Relaxed point defects in MgHgTe2 (I-42d)

Each is one defect in a periodic cell, named by the atoms that it adds and removes. Nearby atoms may have rearranged, and its site needn't be the most stable one. Unless it was free, the lattice is the bulk crystal's, which may come from another functional.

One Mg vacancy (Hg16Mg15Te32), relaxed in r2SCAN+rVV10:
63
Lattice="-12.9271 0 0 -12.9271 -12.9271 0 6.4635 6.4635 13.0284" pbc="T T T"
Mg -12.927 -6.464 0.098
Mg -6.464 -6.464 0.053
Mg -6.464 0 0.172
Te -24.856 -11.944 1.631
Te -14.501 -8.206 1.567
Te -11.353 -4.721 1.567
Te -0.998 -0.983 1.631
Te -17.723 -11.315 1.667
Te -8.084 -8.039 1.705
Te -17.77 -4.888 1.705
Te -8.132 -1.612 1.667
Mg -19.367 -9.732 3.224
Mg -6.488 -3.196 3.224
Mg -13.018 -9.858 3.255
Hg -16.001 -6.597 3.279
Hg -9.853 -6.33 3.279
Mg -12.836 -3.069 3.255
Hg -9.903 -0.041 3.322
Hg -3.024 0.041 3.322
Te -11.357 -8.182 4.801
Te -14.497 -4.745 4.801
Te -4.777 -1.64 4.799
Te -8.15 1.64 4.799
Te -17.791 -8.115 4.872
Te -8.063 -4.812 4.872
Te -11.303 -1.719 5.107
Te -1.624 1.719 5.107
Hg -12.927 -6.464 6.446
Hg -6.464 0 6.385
Mg -9.704 -9.688 6.479
Hg -6.464 -6.464 6.537
Mg -16.15 -3.239 6.479
Mg -16.224 -9.617 6.609
Mg -9.63 -3.31 6.609
Hg 0 0 6.661
Te -8.134 -8.097 8.123
Te -17.72 -4.83 8.123
Te -8.078 -1.583 8.12
Te -4.849 1.583 8.12
Te -14.601 -7.994 8.175
Te -11.253 -4.933 8.175
Te -1.702 -1.652 8.198
Te -11.225 1.652 8.198
Hg -6.684 -3.42 9.731
Hg -12.888 -3.258 9.748
Hg -0.039 3.258 9.748
Hg -6.243 3.42 9.731
Mg -16.26 -6.478 9.838
Mg -9.594 -6.449 9.838
Mg -9.637 -0.001 9.797
Mg -3.29 0.001 9.797
Te -14.501 -4.954 11.421
Te -11.317 -1.562 11.399
Te -4.975 -1.597 11.356
Te -7.952 1.597 11.356
Te -1.61 1.562 11.399
Te 1.574 4.954 11.421
Te -7.906 -5.08 11.533
Te -5.021 5.08 11.533
Hg -2.905 -2.864 12.636
Hg -10.022 2.864 12.636
Hg -9.676 -3.394 12.798
Hg -3.251 3.394 12.798
